Relaxed structures from a DFT study of these cases:
- tetrakis(ethylmethylamido)hafnium adsorbed on amorphous MoO3 with 4.1 OH per nm² (a model of molybdenum's native oxide)
- the reaction O-H* + Hf(NEtMe)4 → O-Hf(NEtMe)3* + HNEtMe (Hf(NEtMe)4 = tetrakis(ethylmethylamido)hafnium) on amorphous MoO3 with 4.1 OH per nm² (a model of molybdenum's native oxide)

They can include metastable forms and reference structures, such as a clean host or a free molecule. Learned potentials proposed many of the starting structures, and made any amorphous part.

A slab (C12H38HfMo24N4O75), relaxed in r2SCAN+rVV10 with the first 43 atoms held:
154
Lattice="13 0 0 -6.5 11.2583 0 0 0 35" pbc="T T F"
O -2.15 4.494 6
O -0.95 9.185 7.228
O 8.567 1.091 7.396
Mo -2.117 4.834 7.626
O -1.539 6.527 7.747
O 6.435 5.624 7.984
O 9.152 5.327 8.115
O -0.499 4.086 8.322
O 10.257 3.019 8.43
O 5.812 8.746 8.506
O 2.169 2.164 8.592
O 3.189 4.625 8.637
Mo -1.074 8.255 8.609
O 0.763 7.199 8.722
Mo 8.962 1.84 8.828
O 2.924 8.847 8.979
O 7.749 3.328 9.081
Mo 7.602 5.463 9.164
O -2.623 8.65 9.317
O 4.824 2.537 9.488
Mo 2.947 3.269 9.6
O 0.022 9.267 9.84
O 9.829 0.616 9.915
O -0.38 1.605 9.936
O 7.693 7.056 9.885
Mo 1.635 8.255 9.87
Mo -0.29 3.282 9.985
O -5.095 9.765 10.029
O 7.378 1.193 10.089
Mo 6.277 8.704 10.109
O -2.503 11.09 10.23
Mo 6.331 2.698 10.397
O 1.331 3.843 10.587
O 6.424 4.612 10.554
O -1.199 6.78 10.633
O 5.244 7.024 10.683
O 5.21 9.742 10.908
Mo -3.538 9.984 10.949
O 9.081 5.018 10.977
O -1.529 3.874 11.064
O 2.178 7.141 11.236
O 3.85 4.557 11.278
O 2.118 9.838 11.312
O 3.057 2.052 11.452
Mo 9.037 0.247 11.628
O 9.096 2.45 11.704
Mo 4.905 5.765 11.886
O -2.713 8.584 11.971
O 5.973 2.428 12.052
Mo 9.681 4.042 12.275
Mo -1.504 7.231 12.255
O 7.105 8.307 12.404
O -4.08 10.898 12.353
O 10.336 0.188 12.673
O 0.154 7.753 12.769
O 7.57 0.519 12.858
O -2.121 5.736 12.935
O 0.884 2.044 13.025
Mo 2.804 1.695 13.135
O 6.116 5.137 13.087
O 3.912 6.682 13.084
Mo 1.98 7.134 13.219
O 11.127 3.07 13.491
O 4.56 0.723 13.62
O 8.628 4.393 13.623
O 3.348 3.102 13.875
Mo 6.306 1.155 14.001
O 1.495 5.705 13.966
Mo 7.06 8.385 14.143
Mo -0.486 2.269 14.238
O -1.92 7.994 14.419
O 2.238 8.346 14.404
O 6.577 2.813 14.627
O 5.654 9.232 14.732
O -4.502 9.141 14.832
O 12.038 0.715 14.914
O 2.174 0.767 14.921
Mo 6.722 4.756 14.887
O 7.183 6.707 14.876
H -2.218 10.725 14.918
H 2.95 9.662 15.021
O 6.576 0.182 15.347
O 0.07 3.269 15.503
O 3.303 10.453 15.511
H -0.882 4.645 15.818
O 5.332 4.898 15.787
O -2.435 10.361 15.804
H 8.492 6.827 15.91
O -1.608 5.291 16.002
Mo -2.487 8.358 15.998
O 8.059 4.557 16.25
O -3.633 6.808 16.374
Mo 4.905 10.609 16.384
Mo -4.338 11.064 16.426
O 10.241 2.894 16.54
H 1.681 7.183 16.597
O -6.066 10.699 16.687
Mo 9.829 4.65 16.788
H 10.558 2.071 17.017
O -1.199 8.039 17.014
H 1.033 9.352 17.207
O 4.858 9.215 17.444
O -3.774 9.312 17.405
O 11.024 0.639 17.45
O 2.559 0.896 17.636
H 6.765 6.143 17.617
H 6.661 7.895 17.648
H 2.6 6.175 17.728
C 1.875 6.988 17.66
H -4.469 8.79 17.825
H 0.92 6.653 18.09
C 1.488 9.322 18.204
C 6.734 7.01 18.283
N 2.372 8.176 18.305
H 2.081 10.242 18.298
O 9.861 4.884 18.446
H 6.26 4.255 18.475
H 4.518 4.46 18.661
H 7.694 7.021 18.829
H 7.03 9.66 19.024
H -0.276 10.171 19.125
C 5.466 4.432 19.202
N 5.613 6.943 19.199
H -0.21 8.411 19.207
C 0.389 9.318 19.272
Hf 4.162 8.406 19.368
H 12.466 0.517 19.781
H 5.447 3.577 19.881
H 10.023 0.716 19.981
C 5.678 5.719 19.996
H 2.472 5.988 20.071
C 7.109 9.978 20.065
N 4.66 10.202 20.237
H -4.949 10.517 20.175
H 0.823 9.373 20.273
C 5.934 10.87 20.408
H 6.658 5.672 20.499
H 2.6 10.557 20.516
C 3.561 11.072 20.606
H 7.133 9.086 20.697
H 4.931 5.784 20.787
C 2.414 6.466 21.05
N 3.256 7.641 21.113
H 1.358 6.718 21.233
H 6.022 11.219 21.45
H 10.149 0.14 21.654
H 2.702 5.719 21.802
H 3.632 9.199 22.441
C 3.393 8.136 22.47
H 5.46 7.568 22.76
H 2.438 8.026 23.005
C 4.496 7.412 23.247
H 4.312 6.338 23.301
H 4.556 7.796 24.267

A slab (C12H38HfMo24N4O75), relaxed in r2SCAN+rVV10 with the first 43 atoms held:
154
Lattice="13 0 0 -6.5 11.2583 0 0 0 35" pbc="T T F"
O -2.15 4.494 6
O -0.95 9.185 7.228
O 8.567 1.091 7.396
Mo -2.117 4.834 7.626
O -1.539 6.527 7.747
O 6.435 5.624 7.984
O 9.152 5.327 8.115
O -0.499 4.086 8.322
O 10.257 3.019 8.43
O 5.812 8.746 8.506
O 2.169 2.164 8.592
O 3.189 4.625 8.637
Mo -1.074 8.255 8.609
O 0.763 7.199 8.722
Mo 8.962 1.84 8.828
O 2.924 8.847 8.979
O 7.749 3.328 9.081
Mo 7.602 5.463 9.164
O -2.623 8.65 9.317
O 4.824 2.537 9.488
Mo 2.947 3.269 9.6
O 0.022 9.267 9.84
O 9.829 0.616 9.915
O -0.38 1.605 9.936
O 7.693 7.056 9.885
Mo 1.635 8.255 9.87
Mo -0.29 3.282 9.985
O -5.095 9.765 10.029
O 7.378 1.193 10.089
Mo 6.277 8.704 10.109
O -2.503 11.09 10.23
Mo 6.331 2.698 10.397
O 1.331 3.843 10.587
O 6.424 4.612 10.554
O -1.199 6.78 10.633
O 5.244 7.024 10.683
O 5.21 9.742 10.908
Mo -3.538 9.984 10.949
O 9.081 5.018 10.977
O -1.529 3.874 11.064
O 2.178 7.141 11.236
O 3.85 4.557 11.278
O 2.118 9.838 11.312
O 3.012 2.053 11.411
Mo 9.025 0.251 11.624
O 9.092 2.446 11.671
Mo 4.905 5.763 11.893
O -2.696 8.595 11.999
O 5.997 2.452 12.06
Mo 9.683 4.03 12.261
Mo -1.509 7.223 12.261
O -4.105 10.899 12.337
O 7.211 8.308 12.378
O 10.335 0.194 12.656
O 0.152 7.73 12.778
O 7.576 0.536 12.891
O -2.136 5.727 12.932
O 0.816 1.94 13.026
Mo 2.751 1.696 13.092
O 6.129 5.171 13.088
O 3.882 6.654 13.094
Mo 1.938 7.004 13.213
O 4.54 0.823 13.473
O 11.081 3.028 13.503
O 8.61 4.355 13.598
O 1.422 5.494 13.75
O 3.237 3.122 13.841
Mo 6.243 1.181 13.948
Mo 7.191 8.372 14.114
Mo -0.569 2.143 14.23
O -1.879 7.93 14.536
O 6.53 2.815 14.639
O 2.143 8.052 14.563
O 5.744 9.19 14.697
O 7.339 6.706 14.832
O -4.425 9.208 14.803
O 11.924 0.594 14.885
O 2.248 0.717 14.889
Mo 6.809 4.747 14.883
H 2.838 9.282 15.136
O 6.356 0.155 15.318
O 0.01 3.073 15.536
O 3.329 10.101 15.474
H -1.513 10.739 15.732
H -0.883 4.532 15.832
O 5.439 5.005 15.79
H 1.81 4.254 16.03
H 8.588 6.779 15.979
O -2.349 10.283 16.03
O -1.581 5.179 16.077
Mo -2.411 8.282 16.136
O 8.109 4.501 16.237
Mo 4.924 10.325 16.293
H 3.222 3.273 16.419
Mo -4.287 11.019 16.376
O -3.581 6.785 16.509
H 3.298 5.023 16.584
O -6.01 10.718 16.619
O 10.261 2.769 16.696
C 2.651 4.153 16.723
Mo 9.889 4.447 16.872
H 4.881 2.066 17.018
O -1.112 7.978 17.141
H 10.727 1.341 17.159
H 1.867 6.721 17.156
O 5.07 9.011 17.326
O 10.986 0.408 17.448
O -3.879 9.249 17.409
O 2.6 0.954 17.562
H 5.925 0.83 17.749
H -4.642 8.718 17.664
H 6.381 2.537 17.806
C 5.526 1.849 17.872
H 0.334 4.973 17.935
N 2.205 4.034 18.093
C 1.81 6.503 18.223
H -0.311 2.441 18.505
O 9.89 4.742 18.532
C 1.282 5.09 18.482
H 2.801 6.641 18.658
H 1.125 7.228 18.665
N 4.804 1.995 19.113
Hf 2.765 2.437 19.265
H 1.06 4.975 19.546
H 11.285 2.311 19.564
C -0.626 2.364 19.551
H 12.619 0.235 19.712
H 7.535 2.399 19.738
H 4.271 4.963 19.907
H 5.926 0.54 20.124
H -0.335 3.283 20.065
C -0.013 1.145 20.212
N 1.433 1.172 20.166
H -4.799 10.33 20.176
C 5.583 1.579 20.264
C 6.798 2.468 20.539
H 3.121 0.004 20.648
H 6.495 3.511 20.634
C -4.474 11.232 20.717
C 3.821 4.85 20.894
N 3.073 3.614 20.973
H 4.934 1.595 21.146
H 3.183 5.729 21.065
H -0.355 1.074 21.259
H 7.286 2.16 21.465
H 4.617 4.88 21.651
H -4.732 11.09 21.778
H 0.581 4.021 22.106
C 2.62 3.326 22.319
H 2.321 2.277 22.368
H 1.684 5.252 22.737
C 1.437 4.191 22.761
H 3.453 3.474 23.025
H 1.145 3.936 23.782

A slab (C12H38HfMo24N4O75), relaxed in r2SCAN+rVV10 with the first 43 atoms held:
154
Lattice="13 0 0 -6.5 11.2583 0 0 0 35" pbc="T T F"
O -2.15 4.494 6
O -0.95 9.185 7.228
O 8.567 1.091 7.396
Mo -2.117 4.834 7.626
O -1.539 6.527 7.747
O 6.435 5.624 7.984
O 9.152 5.327 8.115
O -0.499 4.086 8.322
O 10.257 3.019 8.43
O 5.812 8.746 8.506
O 2.169 2.164 8.592
O 3.189 4.625 8.637
Mo -1.074 8.255 8.609
O 0.763 7.199 8.722
Mo 8.962 1.84 8.828
O 2.924 8.847 8.979
O 7.749 3.328 9.081
Mo 7.602 5.463 9.164
O -2.623 8.65 9.317
O 4.824 2.537 9.488
Mo 2.947 3.269 9.6
O 0.022 9.267 9.84
O 9.829 0.616 9.915
O -0.38 1.605 9.936
O 7.693 7.056 9.885
Mo 1.635 8.255 9.87
Mo -0.29 3.282 9.985
O -5.095 9.765 10.029
O 7.378 1.193 10.089
Mo 6.277 8.704 10.109
O -2.503 11.09 10.23
Mo 6.331 2.698 10.397
O 1.331 3.843 10.587
O 6.424 4.612 10.554
O -1.199 6.78 10.633
O 5.244 7.024 10.683
O 5.21 9.742 10.908
Mo -3.538 9.984 10.949
O 9.081 5.018 10.977
O -1.529 3.874 11.064
O 2.178 7.141 11.236
O 3.85 4.557 11.278
O 2.118 9.838 11.312
O 3.041 2.045 11.434
Mo 9.027 0.249 11.626
O 9.082 2.451 11.697
Mo 4.91 5.763 11.885
O -2.71 8.588 11.98
O 5.965 2.428 12.051
Mo 9.681 4.038 12.27
Mo -1.506 7.23 12.258
O 7.124 8.307 12.394
O -4.083 10.899 12.35
O 10.332 0.193 12.665
O 0.156 7.736 12.774
O 7.561 0.511 12.862
O -2.128 5.739 12.939
O 0.86 2.018 13.017
Mo 2.782 1.696 13.119
O 6.145 5.179 13.081
O 3.904 6.666 13.088
Mo 1.964 7.074 13.214
O 11.097 3.062 13.493
O 4.546 0.74 13.618
O 8.619 4.391 13.611
O 3.333 3.109 13.846
O 1.478 5.602 13.874
Mo 6.292 1.172 13.988
Mo 7.083 8.393 14.13
Mo -0.525 2.226 14.227
O -1.896 8.011 14.466
O 2.203 8.221 14.469
O 6.591 2.837 14.598
O 5.657 9.242 14.721
O -4.503 9.183 14.794
O 11.967 0.692 14.906
O 2.162 0.79 14.912
Mo 6.787 4.759 14.875
O 7.22 6.731 14.869
H -2.224 10.748 14.942
H 2.844 9.488 15.071
O 6.553 0.239 15.365
O 0.03 3.202 15.509
O 3.306 10.293 15.461
O 5.363 4.92 15.726
H 2.808 4.459 15.831
O -2.456 10.395 15.827
H -0.889 4.627 15.86
H 8.542 6.861 15.954
O -1.578 5.283 16.112
Mo -2.456 8.38 16.052
O 8.079 4.618 16.239
Mo 4.889 10.445 16.33
H 3.617 6.57 16.391
O -3.605 6.874 16.448
Mo -4.364 11.083 16.413
O -6.085 10.698 16.648
O 10.23 2.896 16.724
C 2.481 4.282 16.864
H 1.417 4.543 16.903
Mo 9.868 4.575 16.88
H 1.194 6.796 16.97
H 2.574 3.214 17.072
O -1.162 8.13 17.074
H 10.707 1.473 17.178
H 6.154 2.433 17.223
C 3.303 6.474 17.442
H 2.085 8.255 17.385
O 4.929 9.124 17.366
O -3.807 9.352 17.411
O 10.971 0.544 17.47
O 2.497 0.938 17.62
C 1.967 7.197 17.626
N 3.256 5.068 17.789
H -4.515 8.821 17.79
H 6.222 4.024 17.981
H 4.069 6.963 18.044
C 6.235 2.945 18.193
H 4.995 0.589 18.451
O 9.836 4.89 18.537
H 7.224 2.707 18.613
H 1.62 7.114 18.658
N 5.156 2.573 19.087
H 0.45 4.842 19.116
H 1.852 2.748 19.187
H -0.508 3.357 19.228
C 5.16 1.157 19.381
Hf 4.118 4.28 19.504
H 6.166 0.872 19.727
H 7.147 6.65 19.715
C 0.202 3.995 19.758
H 7.271 4.899 19.922
H 4.915 7.723 19.975
H 3.12 0.963 20.061
C 1.459 3.201 20.108
N 5.352 5.68 20.262
C 6.795 5.797 20.316
C 4.13 0.762 20.418
H 3.566 6.733 20.508
H -0.299 4.375 20.649
H -2.297 10.953 20.632
N 2.519 3.985 20.731
C 4.647 6.897 20.653
H 1.193 2.356 20.763
H 7.165 5.939 21.337
H 4.285 1.311 21.351
C 2.213 4.432 22.068
H 1.383 5.152 22.087
C 4.886 7.334 22.094
H 5.919 7.652 22.243
H 4.241 8.177 22.345
H 3.082 4.916 22.513
H 1.926 3.589 22.711
H 4.68 6.519 22.79

A slab (C12H38HfMo24N4O75), relaxed in r2SCAN+rVV10 with the first 43 atoms held:
154
Lattice="13 0 0 -6.5 11.2583 0 0 0 35" pbc="T T F"
O -2.15 4.494 6
O -0.95 9.185 7.228
O 8.567 1.091 7.396
Mo -2.117 4.834 7.626
O -1.539 6.527 7.747
O 6.435 5.624 7.984
O 9.152 5.327 8.115
O -0.499 4.086 8.322
O 10.257 3.019 8.43
O 5.812 8.746 8.506
O 2.169 2.164 8.592
O 3.189 4.625 8.637
Mo -1.074 8.255 8.609
O 0.763 7.199 8.722
Mo 8.962 1.84 8.828
O 2.924 8.847 8.979
O 7.749 3.328 9.081
Mo 7.602 5.463 9.164
O -2.623 8.65 9.317
O 4.824 2.537 9.488
Mo 2.947 3.269 9.6
O 0.022 9.267 9.84
O 9.829 0.616 9.915
O -0.38 1.605 9.936
O 7.693 7.056 9.885
Mo 1.635 8.255 9.87
Mo -0.29 3.282 9.985
O -5.095 9.765 10.029
O 7.378 1.193 10.089
Mo 6.277 8.704 10.109
O -2.503 11.09 10.23
Mo 6.331 2.698 10.397
O 1.331 3.843 10.587
O 6.424 4.612 10.554
O -1.199 6.78 10.633
O 5.244 7.024 10.683
O 5.21 9.742 10.908
Mo -3.538 9.984 10.949
O 9.081 5.018 10.977
O -1.529 3.874 11.064
O 2.178 7.141 11.236
O 3.85 4.557 11.278
O 2.118 9.838 11.312
O 3.048 2.058 11.457
Mo 9.03 0.249 11.623
O 9.085 2.45 11.697
Mo 4.911 5.761 11.887
O -2.718 8.585 11.974
O 5.968 2.431 12.052
Mo 9.68 4.037 12.271
Mo -1.508 7.235 12.257
O 7.093 8.282 12.397
O -4.086 10.898 12.35
O 10.332 0.196 12.665
O 7.55 0.508 12.844
O 0.157 7.746 12.765
O -2.133 5.748 12.939
O 0.85 2.019 13.003
Mo 2.762 1.692 13.134
O 6.116 5.14 13.103
O 3.91 6.674 13.081
Mo 1.968 7.106 13.208
O 11.106 3.091 13.498
O 4.539 0.736 13.621
O 8.612 4.39 13.605
O 3.297 3.091 13.898
O 1.489 5.652 13.914
Mo 6.286 1.145 13.984
Mo 7.045 8.375 14.132
Mo -0.508 2.268 14.238
O -1.891 8.035 14.444
O 2.224 8.293 14.418
O 6.593 2.806 14.623
O 5.629 9.245 14.714
O -4.531 9.157 14.782
O 11.991 0.743 14.936
O 2.123 0.766 14.924
Mo 6.775 4.727 14.89
O 7.177 6.711 14.877
H -2.258 10.75 14.948
H 2.839 9.596 14.997
O 6.555 0.17 15.327
O 3.296 10.409 15.37
O 0.094 3.266 15.482
H -0.826 4.698 15.806
O 5.382 4.881 15.797
O -2.489 10.389 15.83
H 8.527 6.845 15.911
O -1.552 5.328 16.02
Mo -2.469 8.376 16.03
H 2.844 5.931 16.114
O 8.091 4.585 16.216
Mo 4.846 10.473 16.314
O -3.605 6.844 16.38
Mo -4.408 11.049 16.423
O 10.301 2.919 16.621
O -6.132 10.641 16.668
H 2.349 3.725 16.777
Mo 9.916 4.59 16.799
H 1.858 8.059 16.857
H 6.395 2.176 17.01
H 4.039 6.848 17.039
C 3.093 6.304 17.116
O -1.183 8.124 17.061
H 10.729 1.498 17.158
H 4.685 2.624 17.186
O 4.758 9.133 17.318
O -3.841 9.305 17.389
O 10.941 0.564 17.47
O 2.452 0.883 17.644
H 6.657 6.118 17.649
C 2.009 7.27 17.594
C 5.574 2.29 17.728
H 1.052 6.763 17.729
C 2.299 4.117 17.802
H -4.547 8.76 17.76
H 1.27 4.473 17.957
N 3.267 5.173 18.008
H 6.587 7.835 18.025
H 5.363 1.29 18.135
H 2.467 3.288 18.495
O 9.928 4.892 18.457
C 6.786 6.843 18.46
H 2.299 7.732 18.539
H 7.978 2.776 18.623
N 5.937 3.225 18.777
H 7.842 6.78 18.77
Hf 4.796 4.834 19.32
C 7.193 2.842 19.395
N 5.889 6.542 19.558
H 7.098 1.821 19.8
H 6.362 9.305 19.774
H 7.862 4.781 20.097
H 1.91 6.006 20.24
H 4.708 8.932 20.246
C 7.648 3.788 20.493
C 5.753 8.83 20.545
C 6.12 7.36 20.733
H 3.288 6.929 20.845
H 8.566 3.416 20.949
H 7.179 7.286 21.031
N 3.927 4.263 21.093
C 2.464 6.271 21.14
H 4.999 2.456 21.221
H 6.898 3.88 21.285
H 5.908 9.382 21.474
H 5.537 6.944 21.561
C 4.275 3.039 21.791
H 1.805 6.847 21.79
H 3.386 2.41 21.941
C 2.964 5.033 21.86
H 2.106 4.391 22.112
H 4.696 3.247 22.786
H 3.415 5.317 22.826

A slab (C12H38HfMo24N4O75), relaxed in r2SCAN+rVV10 with the first 43 atoms held:
154
Lattice="13 0 0 -6.5 11.2583 0 0 0 35" pbc="T T F"
O -2.15 4.494 6
O -0.95 9.185 7.228
O 8.567 1.091 7.396
Mo -2.117 4.834 7.626
O -1.539 6.527 7.747
O 6.435 5.624 7.984
O 9.152 5.327 8.115
O -0.499 4.086 8.322
O 10.257 3.019 8.43
O 5.812 8.746 8.506
O 2.169 2.164 8.592
O 3.189 4.625 8.637
Mo -1.074 8.255 8.609
O 0.763 7.199 8.722
Mo 8.962 1.84 8.828
O 2.924 8.847 8.979
O 7.749 3.328 9.081
Mo 7.602 5.463 9.164
O -2.623 8.65 9.317
O 4.824 2.537 9.488
Mo 2.947 3.269 9.6
O 0.022 9.267 9.84
O 9.829 0.616 9.915
O -0.38 1.605 9.936
O 7.693 7.056 9.885
Mo 1.635 8.255 9.87
Mo -0.29 3.282 9.985
O -5.095 9.765 10.029
O 7.378 1.193 10.089
Mo 6.277 8.704 10.109
O -2.503 11.09 10.23
Mo 6.331 2.698 10.397
O 1.331 3.843 10.587
O 6.424 4.612 10.554
O -1.199 6.78 10.633
O 5.244 7.024 10.683
O 5.21 9.742 10.908
Mo -3.538 9.984 10.949
O 9.081 5.018 10.977
O -1.529 3.874 11.064
O 2.178 7.141 11.236
O 3.85 4.557 11.278
O 2.118 9.838 11.312
O 3.032 2.06 11.435
Mo 9.036 0.249 11.628
O 9.097 2.443 11.693
Mo 4.899 5.768 11.89
O -2.71 8.581 11.986
O 6.001 2.445 12.059
Mo 9.681 4.037 12.271
Mo -1.509 7.223 12.258
O -4.098 10.899 12.339
O 7.132 8.301 12.404
O 10.334 0.179 12.674
O 0.151 7.759 12.763
O 7.576 0.515 12.892
O -2.122 5.717 12.924
O 0.855 1.998 13.031
Mo 2.781 1.701 13.119
O 6.115 5.141 13.087
O 3.904 6.681 13.084
Mo 1.97 7.144 13.219
O 4.566 0.799 13.479
O 11.11 3.049 13.497
O 8.62 4.375 13.616
O 3.284 3.12 13.867
Mo 6.259 1.161 13.961
O 1.489 5.719 13.978
Mo 7.13 8.37 14.143
Mo -0.508 2.237 14.244
O 2.246 8.36 14.395
O -1.887 7.894 14.455
O 6.551 2.797 14.626
O -4.426 9.135 14.808
O 5.729 9.206 14.759
O 2.278 0.726 14.913
O 12.043 0.68 14.925
Mo 6.732 4.745 14.882
O 7.245 6.686 14.872
H 3.02 9.621 15.069
O 6.379 0.149 15.345
O 0.077 3.229 15.504
O 3.375 10.385 15.594
H -1.458 10.707 15.727
H -0.863 4.569 15.85
O 5.346 4.917 15.782
H 8.529 6.761 15.918
O -2.315 10.236 15.949
O -1.597 5.21 16.029
Mo -2.422 8.262 16.047
O 8.062 4.498 16.244
O -3.606 6.722 16.4
Mo 4.997 10.569 16.427
Mo -4.232 10.998 16.397
O 10.235 2.812 16.511
H 1.798 7.157 16.588
O -5.975 10.699 16.673
Mo 9.831 4.572 16.791
H 10.584 2.023 17.016
O -1.128 7.901 17.041
H 1.091 9.31 17.208
O -3.808 9.18 17.382
O 11.115 0.595 17.494
O 4.983 9.175 17.492
O 2.708 0.811 17.611
H 6.804 6.018 17.677
H 2.703 6.16 17.738
C 1.971 6.966 17.656
H 6.692 7.769 17.657
H -4.561 8.65 17.671
H 1.011 6.624 18.067
C 1.545 9.293 18.206
C 6.769 6.902 18.319
N 2.447 8.161 18.308
H 2.125 10.222 18.296
H 6.191 4.159 18.482
O 9.861 4.768 18.454
H 4.458 4.418 18.681
H 7.725 6.933 18.868
H 7.11 9.605 19.051
H -0.232 10.116 19.125
C 5.409 4.357 19.215
N 5.64 6.862 19.226
H -0.135 8.357 19.215
C 0.448 9.275 19.275
Hf 4.225 8.364 19.389
H 12.553 0.46 19.827
H 5.367 3.499 19.889
H 10.117 0.678 20.009
C 5.667 5.632 20.016
H 2.469 5.985 20.089
C 7.18 9.908 20.097
H -4.872 10.433 20.221
H 0.882 9.344 20.274
N 4.734 10.153 20.268
C 6.013 10.808 20.445
H 6.646 5.55 20.515
H 2.675 10.523 20.523
C 3.638 11.03 20.629
H 7.191 9.008 20.717
H 4.925 5.717 20.81
C 2.429 6.46 21.071
N 3.299 7.615 21.133
H 1.382 6.736 21.262
H 6.102 11.148 21.491
H 10.216 0.091 21.68
H 2.704 5.703 21.818
C 3.454 8.101 22.491
H 3.716 9.159 22.465
H 5.51 7.487 22.767
H 2.5 8.009 23.031
H 4.338 6.28 23.311
C 4.545 7.35 23.26
H 4.619 7.729 24.281

A slab (C12H38HfMo24N4O75), relaxed in r2SCAN+rVV10 with the first 43 atoms held:
154
Lattice="13 0 0 -6.5 11.2583 0 0 0 35" pbc="T T F"
O -2.15 4.494 6
O -0.95 9.185 7.228
O 8.567 1.091 7.396
Mo -2.117 4.834 7.626
O -1.539 6.527 7.747
O 6.435 5.624 7.984
O 9.152 5.327 8.115
O -0.499 4.086 8.322
O 10.257 3.019 8.43
O 5.812 8.746 8.506
O 2.169 2.164 8.592
O 3.189 4.625 8.637
Mo -1.074 8.255 8.609
O 0.763 7.199 8.722
Mo 8.962 1.84 8.828
O 2.924 8.847 8.979
O 7.749 3.328 9.081
Mo 7.602 5.463 9.164
O -2.623 8.65 9.317
O 4.824 2.537 9.488
Mo 2.947 3.269 9.6
O 0.022 9.267 9.84
O 9.829 0.616 9.915
O -0.38 1.605 9.936
O 7.693 7.056 9.885
Mo 1.635 8.255 9.87
Mo -0.29 3.282 9.985
O -5.095 9.765 10.029
O 7.378 1.193 10.089
Mo 6.277 8.704 10.109
O -2.503 11.09 10.23
Mo 6.331 2.698 10.397
O 1.331 3.843 10.587
O 6.424 4.612 10.554
O -1.199 6.78 10.633
O 5.244 7.024 10.683
O 5.21 9.742 10.908
Mo -3.538 9.984 10.949
O 9.081 5.018 10.977
O -1.529 3.874 11.064
O 2.178 7.141 11.236
O 3.85 4.557 11.278
O 2.118 9.838 11.312
O 3.01 2.048 11.474
Mo 9.028 0.257 11.632
O 9.121 2.446 11.653
Mo 4.907 5.764 11.893
O -2.714 8.576 11.972
O 5.968 2.459 12.054
Mo 9.69 4.029 12.255
Mo -1.509 7.236 12.262
O 7.069 8.187 12.425
O -4.077 10.872 12.36
O 10.323 0.21 12.687
O 0.193 7.737 12.743
O 7.572 0.587 12.833
O -2.142 5.751 12.933
O 0.799 1.91 13.066
O 6.078 5.124 13.096
O 3.849 6.675 13.08
Mo 1.909 6.932 13.136
Mo 2.76 1.693 13.166
O 11.133 3.107 13.512
O 1.391 5.39 13.494
O 4.556 0.822 13.623
O 8.615 4.328 13.591
O 3.2 3.142 13.886
Mo 6.305 1.266 13.984
Mo 7.072 8.599 14.12
O 6.18 10.184 14.078
Mo -0.524 2.265 14.289
O -1.783 8.001 14.41
O 6.566 2.901 14.637
O 7.411 6.667 14.699
O 2.054 7.889 14.689
H 2.54 8.749 14.819
O -4.353 9.034 14.773
O 2.205 0.739 14.925
Mo 6.879 4.925 14.912
H -2.165 10.737 14.916
O 11.836 0.861 15.17
O 3.538 9.964 15.198
O 6.614 0.263 15.297
O 0.164 3.313 15.439
O 5.729 8.381 15.496
O 5.468 5.094 15.795
H 8.663 6.843 15.783
Mo 5.104 10.19 15.81
O -2.367 10.373 15.801
H -0.752 4.673 15.878
Mo -2.381 8.352 15.992
O -1.485 5.298 16.083
O 8.139 4.597 16.223
O -3.53 6.839 16.36
Mo -4.271 11.045 16.448
H 4.059 7.291 16.583
O 10.31 2.901 16.676
O -5.966 10.584 16.676
Mo 9.972 4.57 16.842
H 10.841 1.042 17.015
H 7.792 1.981 17.005
O -1.099 8.098 17.031
H 2.765 8.398 17.078
O 10.996 0.131 17.332
C 3.701 7.935 17.392
H 6.609 8.145 17.416
O -3.677 9.308 17.405
H 0.434 10.503 17.39
H 6.218 1.472 17.627
O 2.568 0.899 17.657
N 4.69 8.975 17.75
H -4.391 8.77 17.765
C 7.145 1.987 17.883
H 6.897 3.023 18.123
H 3.495 7.301 18.258
C 5.93 8.331 18.254
C 0.784 10.316 18.409
O 9.958 4.864 18.503
H 1.146 9.284 18.458
H 5.677 7.331 18.62
N 1.822 11.244 18.827
H 10.942 2.147 18.875
H 6.84 10.146 19.037
C 7.842 1.335 19.07
H -0.09 10.375 19.076
Hf 3.689 10.531 19.158
H 8.689 1.954 19.382
C 6.609 9.129 19.355
H -0.472 2.119 19.65
H 7.542 8.643 19.659
C 11.453 1.961 19.82
H 7.141 1.317 19.922
H 4.459 7.507 20.061
N 11.184 0.618 20.311
H 5.989 9.182 20.252
H 11.103 2.732 20.515
N 3.267 9.14 20.685
C 3.827 7.818 20.885
H 3.036 7.063 21.001
H 0.83 10.616 21.162
H -0.022 0.432 21.385
H 8.725 0.332 21.631
C 11.892 0.328 21.551
H 4.437 7.775 21.803
H 5.208 10.542 21.812
C 2.499 9.448 21.893
C 1.646 10.7 21.879
H 1.849 8.588 22.12
H -1.253 2.251 22.575
C 11.491 1.204 22.736
H 3.204 9.505 22.742
H 10.419 1.139 22.923
H 1.213 10.841 22.871
H 12.017 0.872 23.633
